Relaxed crystal structures

CuSe2Br (P21/c), relaxed in r2SCAN+rVV10:
{"group": "P2_1/c", "cell": {"a": 7.852, "b": 4.808, "c": 11.84, "beta": 116.47}, "sites": [["Cu", "4e", 0.1847, 0.1648, 0.2478], ["Se", "4e", 0.3001, -0.0009, 0.6544], ["Se", "4e", 0.4233, 0.6732, 0.8414], ["Br", "4e", 0.1, 0.0854, 0.8928]]}

CuHfTaSe5 (Cmc21), relaxed in r2SCAN+rVV10:
{"group": "Cmc2_1", "cell": {"a": 3.631, "b": 13.061, "c": 15.997}, "sites": [["Cu", "4a", 0, 0.6888, 0.249], ["Ta", "4a", 0, 0.2176, 0.1079], ["Hf", "4a", 0, 0.2138, 0.4012], ["Se", "4a", 0, 0.311, 0.2491], ["Se", "4a", 0, 0.5807, 0.1322], ["Se", "4a", 0, 0.5764, 0.3663], ["Se", "4a", 0, 0.1496, 0.9517], ["Se", "4a", 0, 0.1487, 0.5605]]}

CuHfTaS5 (Cmc21), relaxed in r2SCAN+rVV10:
{"group": "Cmc2_1", "cell": {"a": 3.536, "b": 12.439, "c": 15.396}, "sites": [["Cu", "4a", 0, 0.6774, 0.249], ["Ta", "4a", 0, 0.213, 0.1061], ["Hf", "4a", 0, 0.2093, 0.4033], ["S", "4a", 0, 0.297, 0.2487], ["S", "4a", 0, 0.5794, 0.1279], ["S", "4a", 0, 0.575, 0.3703], ["S", "4a", 0, 0.1551, 0.9507], ["S", "4a", 0, 0.1542, 0.5635]]}

CuMg2I5 (Cmcm), relaxed in r2SCAN+rVV10:
{"group": "Cmcm", "cell": {"a": 4.132, "b": 14.15, "c": 18.317}, "sites": [["Cu", "4c", 0, 0.6945, 0.25], ["Mg", "8f", 0, 0.2182, 0.0956], ["I", "4c", 0, 0.3081, 0.25], ["I", "8f", 0, 0.5866, 0.136], ["I", "8f", 0, 0.1467, 0.9444]]}

CuCd2I5 (Cmcm), relaxed in r2SCAN+rVV10:
{"group": "Cmcm", "cell": {"a": 4.204, "b": 14, "c": 18.903}, "sites": [["Cu", "4c", 0, 0.6984, 0.25], ["Cd", "8f", 0, 0.2199, 0.094], ["I", "4c", 0, 0.3104, 0.25], ["I", "8f", 0, 0.5867, 0.1394], ["I", "8f", 0, 0.14, 0.9451]]}

CuCd2I5 (P21/m), relaxed in r2SCAN+rVV10:
{"group": "P2_1/m", "cell": {"a": 6.832, "b": 4.199, "c": 18.99, "beta": 90.84}, "sites": [["Cu", "2e", 0.0019, 0.75, 0.4606], ["Cd", "2e", 0.0052, 0.75, 0.0977], ["Cd", "2e", 0.0256, 0.25, 0.2911], ["I", "2e", 0.7506, 0.25, 0.0335], ["I", "2e", 0.7636, 0.75, 0.2295], ["I", "2e", 0.7775, 0.25, 0.4268], ["I", "2e", 0.2639, 0.25, 0.1605], ["I", "2e", 0.2679, 0.75, 0.3587]]}

CuMg2I5 (P21/m), relaxed in r2SCAN+rVV10:
{"group": "P2_1/m", "cell": {"a": 6.843, "b": 4.133, "c": 18.542, "beta": 91}, "sites": [["Cu", "2e", 0.0056, 0.75, 0.4588], ["Mg", "2e", 0.0075, 0.75, 0.0973], ["Mg", "2e", 0.027, 0.25, 0.2916], ["I", "2e", 0.7589, 0.25, 0.0337], ["I", "2e", 0.7745, 0.75, 0.2289], ["I", "2e", 0.7782, 0.25, 0.424], ["I", "2e", 0.2567, 0.25, 0.1605], ["I", "2e", 0.2691, 0.75, 0.3555]]}

CuMg2I2Br3 (P21/m), relaxed in r2SCAN+rVV10:
{"group": "P2_1/m", "cell": {"a": 6.562, "b": 3.963, "c": 17.659, "beta": 88.16}, "sites": [["Cu", "2e", 0.0129, 0.75, 0.4557], ["Mg", "2e", 0.0078, 0.75, 0.0925], ["Mg", "2e", 0.0184, 0.25, 0.2797], ["Br", "2e", 0.7743, 0.25, 0.0365], ["Br", "2e", 0.7897, 0.75, 0.2228], ["I", "2e", 0.7623, 0.25, 0.4243], ["Br", "2e", 0.2365, 0.25, 0.1487], ["I", "2e", 0.2792, 0.75, 0.3419]]}

CuMg2I2Br3 (P21/m), relaxed in r2SCAN:
{"group": "P2_1/m", "cell": {"a": 6.967, "b": 3.992, "c": 17.747, "beta": 87.59}, "sites": [["Cu", "2e", 0.0188, 0.75, 0.4554], ["Mg", "2e", 0.0137, 0.75, 0.0926], ["Mg", "2e", 0.0363, 0.25, 0.2796], ["Br", "2e", 0.7913, 0.25, 0.0393], ["Br", "2e", 0.8176, 0.75, 0.2252], ["I", "2e", 0.7849, 0.25, 0.4221], ["Br", "2e", 0.2321, 0.25, 0.1464], ["I", "2e", 0.2798, 0.75, 0.3425]]}

CuMg2IBr4 (P21/m), relaxed in r2SCAN+rVV10:
{"group": "P2_1/m", "cell": {"a": 6.275, "b": 3.899, "c": 17.471, "beta": 89.36}, "sites": [["Cu", "2e", 0.009, 0.75, 0.4557], ["Mg", "2e", 0.002, 0.75, 0.0944], ["Mg", "2e", 0.0114, 0.25, 0.2836], ["Br", "2e", 0.7628, 0.25, 0.0335], ["Br", "2e", 0.7683, 0.75, 0.2234], ["I", "2e", 0.7397, 0.25, 0.4261], ["Br", "2e", 0.2413, 0.25, 0.1547], ["Br", "2e", 0.2484, 0.75, 0.3415]]}

CuSe2Cl (P21/c), relaxed in r2SCAN+rVV10:
{"group": "P2_1/c", "cell": {"a": 7.677, "b": 4.799, "c": 11.317, "beta": 116.75}, "sites": [["Cu", "4e", 0.1772, 0.1661, 0.2478], ["Se", "4e", 0.2948, -0.0004, 0.6494], ["Se", "4e", 0.4231, 0.6717, 0.846], ["Cl", "4e", 0.0943, 0.0828, 0.8872]]}
